Relaxed structures from a DFT study of an O vacancy holding one H in amorphous In-Ga-Zn oxide (In:Ga:Zn = 2:3:1)

They can include metastable forms and reference structures, such as a clean host or a free molecule. Learned potentials proposed many of the starting structures, and made any amorphous part.

A periodic cell (Ga36HIn24O101Zn12, charge -1), relaxed in HSE06:
174
Lattice="13.0351 0 0 0 13.0351 0 0 0 13.0351" pbc="T T T"
Ga 1.728 1.086 0.004
O 0.644 7.884 0.027
O 5.662 9.971 0.014
Ga 5.489 3.471 0.242
O 3.58 0.943 0.299
O 11.289 6.844 0.27
Ga 8.472 4.405 0.352
O 6.653 4.856 0.564
Ga 3.529 5.665 0.583
Ga 0.07 6.159 0.62
In 6.882 11.656 0.812
O 8.598 0.032 0.894
O 8.517 10.311 0.989
O 12.501 4.351 1.069
Ga 4.295 8.881 1.067
In 0.27 11.148 1.233
O 11.714 9.712 1.304
O 1.876 5.628 1.391
Zn 9.711 6.771 1.393
O 7.971 7.644 1.361
Ga 12.069 1.299 1.487
O 0.825 1.719 1.506
O 9.517 4.905 1.744
O 11.817 12.55 1.738
Zn 7.493 1.519 1.765
In 9.995 11.636 1.818
Ga 4.448 1.104 1.931
O 5.443 2.671 1.895
O 5.973 0.049 1.956
In 1.196 3.683 2.134
In 6.335 6.418 2.065
O 4.432 5.574 2.182
O 2.863 8.79 2.342
O 5.596 8.376 2.425
O 12.916 6.935 2.59
O 11.028 2.213 2.684
In 11.171 4.289 2.805
In 8.247 9.184 2.95
O 2.871 2.856 2.993
In 11.615 8.507 2.971
In 1.902 7.116 3.05
O 1.169 11.33 3.084
Zn 4.446 3.973 3.196
O 7.231 11.022 3.188
O 8.15 2.422 3.327
O 9.794 7.524 3.301
O 10.108 10.202 3.445
O 3.832 0.323 3.474
O 9.489 12.891 3.543
O 7.187 5.575 3.744
Ga 9.714 1.627 3.843
O -0.001 4.143 3.757
Zn 5.458 12.129 3.832
In 2.648 10.148 3.991
Ga 2.685 1.498 4.253
Zn 7.163 3.663 4.415
Zn 5.572 8.854 4.377
Ga 8.217 11.984 4.432
O 0.958 0.972 4.546
O 12.449 9.508 4.512
O 4.58 10.512 4.47
O 2.306 5.724 4.572
Ga 0.541 12.228 4.644
O 10.25 4.794 4.689
In 8.823 6.295 4.667
O 5.267 3.633 4.858
O 2.091 8.351 5.045
O 7.518 8.803 4.977
Ga 0.642 5.116 5.126
O 6.804 12.94 5.104
Ga 10.984 10.593 5.175
O 11.846 12.216 5.225
O 10.305 1.976 5.552
O 5.201 7.359 5.659
O 1.895 11.335 5.665
O 9.148 11.055 5.777
O 2.861 2.192 5.961
O 12.843 6.531 5.998
In 3.254 6.903 6.131
In 0.256 8.643 6.137
Zn 0.706 2.061 6.178
Ga 9.903 3.668 6.16
O 8.05 3.782 6.211
Ga 4.17 3.464 6.251
Ga 7.923 9.828 6.482
Zn 11.034 0.463 6.604
O 0.469 3.974 6.551
O 8.301 6.767 6.645
O 11.574 9.888 6.925
Ga 6.351 12.798 6.858
Ga 6.415 6.947 6.974
Ga 3.147 11.557 6.995
O 4.527 12.853 6.976
O 3.345 4.914 7.08
O 6.598 10.937 7.199
O 12.677 1.042 7.377
Ga 12.074 5.776 7.529
O 10.745 4.523 7.578
O 4.973 2.756 7.753
O 3.657 9.948 7.776
O 7.214 1.022 7.932
In 6.975 3.263 7.876
O 5.996 5.433 7.937
Ga 9.402 7.476 7.934
O 11.19 7.348 8.008
O 0.993 8.633 8.049
O 8.949 9.31 7.975
H 9.447 2.453 8.085
Zn 10.33 10.907 8.056
O 9.938 12.751 8.055
In 1.669 4.226 8.232
O 3.461 7.19 8.216
O 6.411 8.404 8.17
In 3.634 1.267 8.339
Ga 5.395 9.951 8.334
O 2.484 12.533 8.406
O 1.795 2.24 8.658
Ga 4.3 5.594 8.819
O 0.287 5.603 8.901
In 12.256 8.949 9.013
Ga 8.527 0.267 9.085
Ga 0.246 1.308 9.053
Ga 2.644 8.687 9.107
In 10.348 3.223 9.39
O 8.835 6.998 9.624
Zn 7.656 8.762 9.675
O 7.64 3.831 9.77
O 3.013 4.538 9.8
O 11.333 10.595 9.8
O 5.63 10.909 9.879
O 12.176 2.406 9.999
Ga 2.206 11.901 10.087
O 1.816 10.127 10.192
O 0.633 12.914 10.151
O 3.874 1.675 10.437
O 4.258 8.891 10.362
Ga 7.13 11.82 10.433
O 9.078 1.502 10.468
In 7.293 5.761 10.457
O 5.197 5.878 10.46
Ga 0.568 6.459 10.534
O 1.96 7.625 10.615
O 12.129 7.635 10.675
O 10.877 4.541 10.879
O 8.044 10.222 10.951
Ga 3.059 3.234 11.103
Zn 7.497 2.485 11.173
In 10.374 6.541 11.249
Zn 9.942 10.446 11.184
O 3.634 12.101 11.242
Ga 4.931 7.484 11.276
O 6.787 7.77 11.289
In 12.414 11.918 11.344
Ga 4.486 10.437 11.513
Ga 4.705 0.617 11.767
O 1.518 2.548 11.909
In 12.492 3.466 11.864
O 0.493 5.303 11.915
Ga 1.642 9.038 11.885
O 10.045 8.671 12.027
O 6.243 12.518 11.965
O 5.848 2.175 12.061
O 8.644 5.697 12.077
O 10.531 12.069 12.09
O 0.007 10.117 12.195
In 9.694 0.958 12.404
O 3.849 4.128 12.64
In 7.907 8.834 12.666
O 11.526 1.817 12.827
Ga 11.905 8.632 12.759
O 3.134 9.723 12.768
O 0.9 12.52 12.828
O 8.392 2.625 13.026
O 4.316 7.229 13.016

A periodic cell (Ga36HIn24O101Zn12, charge +1), relaxed in r2SCAN:
174
Lattice="13.0351 0 0 0 13.0351 0 0 0 13.0351" pbc="T T T"
Ga 1.684 1.059 0.046
O 0.67 7.89 0.007
Ga 8.586 4.291 0.103
O 11.296 6.831 0.175
O 5.569 9.962 0.309
O 3.508 0.854 0.421
Ga 5.502 3.375 0.381
O 6.78 4.674 0.486
Ga 3.583 5.661 0.5
Ga 0.101 6.156 0.572
O 8.43 0.079 0.975
O 12.525 4.33 1.018
O 8.521 10.302 0.974
In 6.801 11.56 1.057
Ga 4.341 8.796 1.215
O 11.689 9.67 1.243
In 0.262 11.091 1.218
Zn 9.738 6.644 1.326
O 8.022 7.573 1.28
Ga 12.027 1.265 1.449
O 1.937 5.609 1.352
O 0.776 1.695 1.533
O 9.565 4.752 1.558
O 11.793 12.513 1.739
In 9.97 11.614 1.849
O 5.472 2.583 2.049
In 6.437 6.302 1.982
Ga 4.322 1.091 2.079
Zn 7.27 1.312 2.143
In 1.225 3.667 2.092
O 4.541 5.436 2.059
O 5.823 12.981 2.163
O 2.894 8.719 2.394
O 12.914 6.847 2.535
O 5.68 8.234 2.517
O 10.979 2.192 2.638
In 11.177 4.282 2.776
O 2.918 2.763 2.909
In 11.62 8.448 2.909
In 8.26 9.091 2.893
In 1.896 7.05 3.048
O 1.188 11.314 3.057
O 9.825 7.419 3.203
O 7.258 10.936 3.241
Zn 4.435 3.971 3.258
O 8.136 2.387 3.415
O 10.118 10.127 3.415
O 3.734 0.276 3.633
O 9.448 12.85 3.579
O 7.228 5.51 3.708
O 0.017 4.066 3.756
Ga 9.728 1.589 3.85
In 2.645 10.114 4.001
Zn 5.356 12.155 4.105
Ga 2.569 1.506 4.269
Zn 7.148 3.681 4.422
Zn 5.615 8.781 4.419
O 12.48 9.481 4.442
O 0.841 0.969 4.527
O 4.589 10.425 4.494
Ga 8.178 11.95 4.508
O 10.223 4.847 4.638
O 2.337 5.638 4.563
Ga 0.538 12.195 4.605
In 8.758 6.399 4.693
O 5.249 3.701 4.943
O 7.665 8.559 4.91
O 2.082 8.291 5.04
Ga 0.641 5.091 5.112
Ga 10.988 10.52 5.12
O 11.842 12.154 5.199
O 6.81 12.892 5.264
O 10.351 1.971 5.552
O 5.239 7.328 5.731
O 1.877 11.309 5.661
O 9.178 10.966 5.775
O 2.67 2.341 5.899
O 12.788 6.502 5.941
Zn 0.566 2.126 6.1
Ga 9.924 3.693 6.054
In 3.26 6.894 6.138
In 0.226 8.592 6.094
O 8.079 3.764 6.22
Ga 4.04 3.495 6.251
Ga 7.969 9.682 6.384
Zn 11.106 0.392 6.52
O 0.369 4.026 6.609
O 8.246 6.675 6.729
O 11.541 9.806 6.89
O 6.493 10.659 6.852
O 4.528 12.855 6.895
Ga 3.155 11.561 6.964
O 3.303 4.963 7.145
Ga 6.383 6.944 7.11
Ga 6.37 12.599 7.083
O 12.641 1.119 7.389
Ga 12.118 5.686 7.508
O 10.74 4.411 7.567
O 4.855 2.765 7.746
In 6.812 3.288 7.724
O 3.669 9.991 7.844
O 7.241 1.104 7.925
Ga 9.409 7.405 7.937
O 9.903 12.751 7.93
O 11.189 7.235 8.049
O 0.963 8.603 8.012
O 8.938 9.248 7.952
Zn 10.269 10.892 7.967
O 5.988 5.409 8.088
O 3.511 7.276 8.231
In 1.657 4.15 8.281
O 6.332 8.368 8.346
In 3.748 1.163 8.435
Ga 5.441 10.023 8.369
O 2.467 12.524 8.39
O 1.934 2.184 8.717
Ga 8.907 0.974 8.77
O 0.347 5.628 8.888
Ga 4.231 5.661 8.9
Ga 0.376 1.252 9.015
Ga 2.582 8.745 8.995
In 12.208 8.951 8.971
O 6.011 11.729 9.06
In 10.602 3.102 9.277
O 8.801 6.97 9.619
Zn 7.71 8.8 9.654
O 11.298 10.652 9.711
O 7.357 3.713 9.853
H 8.329 3.665 9.909
O 2.996 4.567 9.86
O 12.438 2.484 9.959
Ga 2.156 11.838 10.044
O 0.597 12.85 10.118
O 1.802 10.07 10.16
O 8.186 0.436 10.537
O 4.062 1.739 10.501
In 7.179 5.883 10.515
O 5.109 6.109 10.51
Ga 0.699 6.487 10.51
O 4.649 9.403 10.464
Ga 7.041 11.949 10.543
O 2.154 7.641 10.613
O 12.229 7.658 10.659
O 10.94 4.516 10.791
O 7.987 10.374 10.823
Zn 7.211 2.113 11.125
Ga 3.078 3.23 11.124
In 10.433 6.511 11.133
Zn 9.911 10.488 11.053
O 3.526 12.142 11.23
Ga 4.94 7.771 11.282
O 6.829 7.878 11.327
In 12.364 11.959 11.381
Ga 4.586 0.58 11.893
In 12.523 3.469 11.886
O 0.569 5.317 11.886
O 10.064 8.703 11.869
Ga 1.65 9.045 11.876
Ga 4.412 10.624 11.908
O 1.563 2.532 11.957
O 8.66 5.724 11.974
O 5.927 12.182 12.029
O 13.027 10.119 12.136
O 10.455 12.031 12.114
O 8.694 2.711 12.243
In 9.592 0.863 12.435
O 5.895 1.876 12.425
O 3.948 4.075 12.625
In 8.061 8.825 12.638
O 11.514 1.714 12.745
Ga 11.917 8.621 12.677
O 0.861 12.503 12.825
O 3.054 9.743 12.873
O 4.347 7.282 13.01

A periodic cell (Ga36HIn24O101Zn12, charge +1), relaxed in HSE06:
174
Lattice="13.0351 0 0 0 13.0351 0 0 0 13.0351" pbc="T T T"
Ga 1.673 1.062 0.047
Ga 8.591 4.28 0.123
O 11.287 6.833 0.175
O 3.501 0.846 0.407
Ga 5.494 3.393 0.37
O 5.513 10.008 0.351
O 6.79 4.674 0.486
Ga 3.579 5.662 0.494
Ga 0.094 6.152 0.57
O 8.448 0.082 0.975
O 12.52 4.339 1.03
O 8.53 10.323 0.964
In 6.799 11.552 1.05
Ga 4.308 8.794 1.216
O 11.74 9.653 1.246
In 0.232 11.12 1.235
Zn 9.74 6.639 1.346
O 8.031 7.598 1.31
O 1.941 5.609 1.353
Ga 12.016 1.28 1.464
O 0.765 1.709 1.528
O 9.574 4.748 1.57
O 11.746 12.525 1.712
In 9.919 11.666 1.904
Ga 4.339 1.062 2.046
O 5.457 2.565 2.017
O 4.571 5.397 2.018
In 6.438 6.308 1.986
In 1.207 3.679 2.096
Zn 7.274 1.311 2.151
O 5.841 12.971 2.16
O 2.863 8.716 2.4
O 12.924 6.868 2.517
O 5.629 8.195 2.497
O 10.985 2.192 2.678
In 11.171 4.273 2.791
O 2.886 2.792 2.916
In 11.642 8.456 2.906
In 8.312 9.107 2.901
In 1.884 7.05 3.045
O 1.167 11.304 3.07
Zn 4.432 3.949 3.234
O 9.852 7.436 3.216
O 7.3 10.932 3.227
O 8.127 2.396 3.423
O 10.145 10.149 3.403
O 3.736 0.296 3.604
O 9.424 12.872 3.618
O 0.009 4.106 3.747
O 7.25 5.53 3.698
Ga 9.714 1.607 3.876
In 2.631 10.105 4.003
Zn 5.333 12.162 4.109
Ga 2.574 1.518 4.252
Zn 7.153 3.705 4.437
Zn 5.618 8.776 4.386
O 4.58 10.418 4.432
O 0.861 0.965 4.545
O 12.471 9.456 4.457
Ga 8.163 11.942 4.53
O 10.204 4.848 4.646
O 2.325 5.666 4.561
Ga 0.551 12.198 4.622
In 8.766 6.414 4.688
O 5.247 3.716 4.923
O 7.677 8.562 4.89
Ga 0.647 5.089 5.121
O 2.079 8.299 5.058
Ga 11 10.517 5.126
O 11.857 12.146 5.212
O 6.792 12.871 5.275
O 10.33 1.98 5.573
O 5.238 7.35 5.736
O 1.901 11.317 5.657
O 9.178 10.946 5.765
O 2.709 2.322 5.894
O 12.793 6.489 5.96
Zn 0.622 2.105 6.146
Ga 9.913 3.701 6.069
In 3.271 6.899 6.125
In 0.22 8.569 6.095
Ga 4.056 3.504 6.24
O 8.072 3.765 6.245
Ga 7.969 9.669 6.381
Zn 11.116 0.403 6.527
O 0.403 4.017 6.605
O 8.241 6.691 6.716
O 6.491 10.645 6.835
O 11.531 9.787 6.882
O 4.527 12.847 6.919
Ga 3.152 11.562 6.98
O 3.305 4.967 7.119
Ga 6.379 6.944 7.108
Ga 6.364 12.59 7.097
O 12.654 1.106 7.407
Ga 12.116 5.678 7.518
O 10.76 4.388 7.572
O 4.862 2.758 7.727
In 6.809 3.282 7.737
O 7.243 1.102 7.919
Ga 9.389 7.398 7.948
O 3.67 9.997 7.859
O 9.9 12.749 7.925
O 5.965 5.401 8.049
O 11.167 7.22 8.034
O 0.938 8.615 8.011
O 8.928 9.236 7.95
Zn 10.275 10.889 7.962
O 3.494 7.271 8.218
In 1.683 4.178 8.268
In 3.721 1.189 8.411
O 6.331 8.363 8.353
Ga 5.447 10.017 8.352
O 2.47 12.537 8.391
O 1.908 2.206 8.696
Ga 8.899 0.961 8.769
O 0.343 5.608 8.893
Ga 4.249 5.676 8.896
Ga 0.371 1.254 9.037
Ga 2.559 8.733 8.983
In 12.179 8.919 8.955
O 6.05 11.702 9.047
In 10.6 3.094 9.285
O 8.799 6.959 9.634
Zn 7.701 8.795 9.671
O 11.306 10.621 9.692
O 3.03 4.557 9.84
O 7.36 3.734 9.85
H 8.327 3.669 9.88
O 12.393 2.426 10.003
Ga 2.181 11.836 10.038
O 0.624 12.846 10.128
O 1.837 10.073 10.157
O 8.179 0.435 10.528
O 4.025 1.721 10.482
O 5.151 6.137 10.491
Ga 0.676 6.479 10.516
O 4.684 9.403 10.499
Ga 7.045 11.94 10.55
In 7.203 5.886 10.563
O 2.117 7.639 10.587
O 12.201 7.631 10.634
O 10.939 4.505 10.788
O 7.997 10.371 10.829
Zn 9.921 10.501 11.046
Zn 7.227 2.113 11.127
Ga 3.079 3.227 11.117
In 10.444 6.491 11.148
O 3.536 12.132 11.239
Ga 4.975 7.779 11.303
O 6.86 7.877 11.378
In 12.39 11.928 11.355
Ga 4.584 0.581 11.877
In 12.514 3.463 11.891
O 0.548 5.301 11.884
O 10.087 8.716 11.874
Ga 1.643 9.038 11.859
Ga 4.392 10.614 11.926
O 1.563 2.53 11.953
O 8.682 5.715 11.996
O 10.481 12.085 12.018
O 5.941 12.2 12.028
O 13.028 10.107 12.118
O 8.686 2.697 12.273
In 9.61 0.867 12.437
O 5.862 1.912 12.381
O 3.947 4.091 12.602
Ga 11.926 8.617 12.679
In 8.12 8.822 12.653
O 11.486 1.765 12.789
O 0.833 12.511 12.845
O 3.032 9.723 12.87
O 4.33 7.283 13.002
O 0.659 7.863 12.994

A periodic cell (Ga36HIn24O101Zn12, charge +1), relaxed in r2SCAN:
174
Lattice="13.0351 0 0 0 13.0351 0 0 0 13.0351" pbc="T T T"
O 0.707 7.903 0.036
Ga 8.597 4.288 0.14
O 11.329 6.837 0.197
Ga 5.518 3.347 0.289
O 5.628 9.915 0.277
O 3.51 0.898 0.364
O 6.777 4.666 0.464
Ga 3.592 5.646 0.487
Ga 0.133 6.184 0.61
O 8.425 0.057 0.995
O 12.526 4.35 1.042
O 8.54 10.291 0.984
In 6.808 11.54 1.062
Ga 4.359 8.787 1.193
In 0.274 11.111 1.218
Zn 9.751 6.651 1.321
O 8.03 7.568 1.299
O 11.712 9.678 1.259
Ga 12.017 1.268 1.396
O 1.949 5.595 1.362
O 0.761 1.723 1.478
O 9.561 4.765 1.601
O 11.789 12.524 1.712
In 9.975 11.609 1.866
Ga 4.301 1.079 2.046
O 5.466 2.56 1.963
In 6.446 6.289 1.988
Zn 7.248 1.31 2.136
In 1.229 3.663 2.123
O 4.539 5.449 2.057
O 5.805 12.969 2.138
O 2.91 8.735 2.382
O 5.683 8.226 2.506
O 10.966 2.186 2.59
O 12.941 6.851 2.56
In 11.163 4.272 2.807
O 2.921 2.749 2.919
In 11.636 8.451 2.922
In 8.275 9.086 2.903
In 1.934 7.061 3.041
O 1.193 11.331 3.056
Zn 4.467 3.943 3.195
O 9.846 7.414 3.213
O 7.267 10.935 3.241
O 8.132 2.383 3.4
O 10.13 10.123 3.427
O 3.739 0.278 3.619
O 9.459 12.843 3.593
O 7.234 5.497 3.717
Ga 9.727 1.587 3.828
O 0.003 4.045 3.775
In 2.648 10.126 3.996
Zn 5.358 12.16 4.09
Ga 2.605 1.509 4.307
Zn 5.621 8.794 4.4
O 0.859 0.987 4.501
Zn 7.159 3.664 4.454
O 12.493 9.49 4.451
O 4.592 10.433 4.479
Ga 8.174 11.953 4.517
O 2.309 5.65 4.561
Ga 0.544 12.212 4.606
O 10.232 4.839 4.677
In 8.768 6.391 4.694
O 5.246 3.645 4.882
O 7.668 8.566 4.917
O 2.087 8.304 5.039
Ga 0.607 5.13 5.099
Ga 10.994 10.523 5.129
O 11.847 12.159 5.194
O 6.799 12.896 5.256
O 10.375 1.979 5.522
O 5.24 7.347 5.706
O 1.885 11.327 5.656
O 9.179 10.971 5.784
Zn 0.507 2.173 6.017
O 2.691 2.327 5.952
O 12.753 6.507 5.963
Ga 9.903 3.675 6.087
In 3.271 6.906 6.125
In 0.229 8.587 6.098
Ga 4.089 3.498 6.234
O 8.063 3.721 6.24
Ga 7.961 9.689 6.397
Zn 11.08 0.393 6.507
O 0.34 4.042 6.593
O 8.254 6.672 6.726
O 11.544 9.804 6.897
O 6.49 10.678 6.856
O 4.514 12.869 6.914
Ga 3.147 11.58 6.972
O 3.321 4.971 7.095
Ga 6.387 6.956 7.083
Ga 6.36 12.614 7.085
O 12.657 1.112 7.319
Ga 12.088 5.652 7.529
O 10.695 4.384 7.625
O 4.87 2.778 7.744
In 6.847 3.32 7.834
O 7.237 1.073 7.93
Ga 9.407 7.403 7.942
O 3.665 10.022 7.868
O 5.956 5.42 8.016
O 0.967 8.603 8.017
O 8.941 9.247 7.96
Zn 10.262 10.883 7.973
O 9.939 12.749 7.953
O 11.188 7.221 8.062
In 1.691 4.191 8.209
O 3.506 7.279 8.223
O 6.345 8.378 8.319
In 3.684 1.224 8.393
Ga 5.449 10.03 8.381
O 2.406 12.573 8.365
Ga 8.893 0.949 8.779
O 1.837 2.244 8.797
Ga 0.363 1.176 8.935
O 0.335 5.595 8.899
Ga 4.261 5.677 8.892
Ga 2.588 8.751 8.997
In 12.204 8.931 8.965
O 6.011 11.718 9.083
In 10.19 3.239 9.412
O 8.831 6.958 9.629
Zn 7.697 8.756 9.672
O 11.299 10.627 9.726
O 7.558 3.769 9.767
O 2.994 4.59 9.823
Ga 2.176 11.852 10.03
O 12.163 2.164 10.051
O 0.588 12.844 10.118
O 1.821 10.084 10.165
O 3.972 1.735 10.476
In 7.254 5.753 10.5
O 5.161 6.077 10.492
Ga 0.71 6.485 10.501
O 4.687 9.371 10.46
O 8.197 0.428 10.56
O 2.154 7.647 10.607
Ga 7.049 11.953 10.556
O 12.245 7.657 10.67
H 11.911 1.564 10.777
O 11.033 4.542 10.776
O 7.975 10.355 10.836
Zn 7.305 2.306 11.001
Ga 3.034 3.247 11.085
In 10.442 6.545 11.149
Zn 9.893 10.472 11.064
O 3.557 12.138 11.198
Ga 5.003 7.731 11.271
O 6.881 7.808 11.323
In 12.373 11.876 11.353
Ga 4.611 0.6 11.839
O 1.492 2.558 11.905
O 0.606 5.347 11.909
O 10.077 8.701 11.901
Ga 1.688 9.04 11.885
Ga 4.457 10.619 11.883
In 12.516 3.564 11.986
O 8.721 5.722 12.02
O 5.922 12.171 12.041
O 10.469 12.026 12.097
O 0.027 10.098 12.154
O 5.945 1.906 12.27
O 8.735 2.708 12.295
In 9.531 0.82 12.421
O 3.927 4.06 12.601
O 11.511 1.712 12.669
Ga 11.939 8.621 12.7
In 8.04 8.819 12.651
O 0.857 12.512 12.803
O 3.097 9.755 12.868
Ga 1.676 1.078 13.031
O 4.349 7.268 12.99

A periodic cell (Ga36HIn24O101Zn12, charge +1), relaxed in HSE06:
174
Lattice="13.0351 0 0 0 13.0351 0 0 0 13.0351" pbc="T T T"
Ga 1.666 1.079 -0.001
Ga 8.596 4.283 0.155
O 11.319 6.838 0.193
Ga 5.512 3.363 0.289
O 5.573 9.96 0.321
O 3.5 0.887 0.357
O 6.784 4.667 0.479
Ga 3.59 5.65 0.487
Ga 0.127 6.186 0.605
O 8.441 0.055 0.991
O 12.521 4.358 1.044
O 8.547 10.306 0.972
In 6.807 11.531 1.058
Ga 4.33 8.786 1.197
In 0.242 11.136 1.231
Zn 9.754 6.647 1.344
O 8.038 7.589 1.326
O 11.756 9.662 1.259
Ga 12.001 1.28 1.394
O 1.95 5.597 1.361
O 0.742 1.739 1.468
O 9.576 4.762 1.602
O 11.74 12.534 1.676
O 5.451 2.546 1.945
In 9.926 11.654 1.915
Ga 4.321 1.052 2.016
O 4.561 5.421 2.028
In 6.445 6.295 1.996
Zn 7.255 1.312 2.137
In 1.21 3.677 2.12
O 5.824 12.96 2.136
O 2.882 8.729 2.389
O 12.949 6.874 2.537
O 5.639 8.192 2.491
O 10.965 2.186 2.612
In 11.155 4.263 2.818
O 2.886 2.778 2.919
In 11.654 8.459 2.917
In 8.319 9.1 2.911
In 1.92 7.06 3.04
O 1.17 11.317 3.067
Zn 4.455 3.925 3.181
O 9.869 7.431 3.228
O 7.308 10.932 3.226
O 8.123 2.389 3.408
O 10.153 10.142 3.415
O 3.739 0.297 3.59
O 9.437 12.863 3.626
O 7.254 5.514 3.71
Ga 9.714 1.604 3.846
O 13.029 4.089 3.758
In 2.635 10.115 3.998
Zn 5.337 12.167 4.094
Ga 2.604 1.52 4.279
Zn 5.622 8.79 4.373
O 4.584 10.428 4.42
O 0.874 0.979 4.517
Zn 7.158 3.683 4.47
O 12.482 9.463 4.466
Ga 8.162 11.946 4.535
O 2.302 5.674 4.558
Ga 0.556 12.212 4.62
O 10.21 4.838 4.678
In 8.774 6.404 4.689
O 5.24 3.668 4.872
O 7.676 8.573 4.899
Ga 0.62 5.117 5.11
O 2.084 8.308 5.056
Ga 11.004 10.519 5.135
O 11.861 12.149 5.206
O 6.783 12.875 5.264
O 10.355 1.986 5.536
O 5.236 7.367 5.713
O 1.909 11.335 5.652
O 9.178 10.953 5.773
O 2.72 2.315 5.931
O 12.765 6.49 5.975
Zn 0.579 2.144 6.075
Ga 9.891 3.681 6.094
In 3.279 6.904 6.115
In 0.223 8.563 6.098
Ga 4.096 3.504 6.228
O 8.056 3.722 6.264
Ga 7.962 9.68 6.395
Zn 11.093 0.405 6.51
O 0.374 4.029 6.593
O 8.246 6.69 6.713
O 6.491 10.667 6.85
O 11.534 9.787 6.89
O 4.516 12.861 6.938
Ga 3.145 11.582 6.988
O 3.314 4.97 7.077
Ga 6.38 6.96 7.083
Ga 6.358 12.607 7.098
O 12.671 1.095 7.342
Ga 12.09 5.646 7.533
O 10.716 4.365 7.622
O 4.88 2.766 7.723
In 6.842 3.321 7.85
O 7.242 1.07 7.926
Ga 9.389 7.399 7.948
O 3.667 10.027 7.882
O 9.934 12.75 7.946
O 5.935 5.421 7.991
O 11.168 7.208 8.038
O 0.941 8.618 8.013
O 8.933 9.237 7.956
Zn 10.269 10.883 7.968
In 1.706 4.21 8.214
O 3.486 7.275 8.21
O 6.343 8.377 8.327
In 3.682 1.237 8.385
Ga 5.453 10.028 8.374
O 2.417 12.583 8.373
Ga 8.886 0.937 8.78
O 1.835 2.253 8.76
O 0.333 5.584 8.9
Ga 4.27 5.694 8.895
In 12.174 8.902 8.947
Ga 0.378 1.172 8.954
Ga 2.564 8.742 8.982
O 6.041 11.701 9.076
In 10.232 3.216 9.399
O 8.831 6.949 9.638
Zn 7.69 8.752 9.689
O 11.309 10.6 9.707
O 7.508 3.778 9.779
O 3.025 4.578 9.812
Ga 2.201 11.849 10.03
O 12.175 2.148 10.066
O 0.616 12.84 10.132
O 1.851 10.087 10.161
O 3.953 1.722 10.467
In 7.267 5.753 10.519
O 5.193 6.111 10.476
Ga 0.686 6.483 10.504
O 4.722 9.377 10.495
O 8.192 0.429 10.556
O 2.118 7.649 10.581
O 12.213 7.63 10.641
Ga 7.052 11.944 10.563
H 11.923 1.567 10.802
O 11.029 4.52 10.781
O 7.986 10.355 10.84
Zn 7.31 2.303 11.011
Ga 3.043 3.244 11.088
Zn 9.903 10.484 11.054
In 10.446 6.521 11.162
O 3.566 12.132 11.211
Ga 5.037 7.743 11.294
In 12.396 11.852 11.328
O 6.91 7.81 11.367
Ga 4.611 0.6 11.834
O 1.496 2.556 11.903
O 0.59 5.339 11.905
O 10.096 8.712 11.901
Ga 1.68 9.037 11.867
Ga 4.44 10.613 11.904
In 12.514 3.566 11.999
O 8.729 5.708 12.025
O 10.492 12.079 11.998
O 5.934 12.184 12.041
O 0.024 10.09 12.136
O 5.915 1.93 12.254
O 8.71 2.689 12.338
In 9.539 0.822 12.415
O 3.93 4.074 12.588
O 11.494 1.746 12.68
Ga 11.944 8.619 12.699
In 8.1 8.809 12.663
O 0.831 12.518 12.822
O 3.075 9.738 12.864
O 4.335 7.272 12.985
O 0.692 7.882 13.023
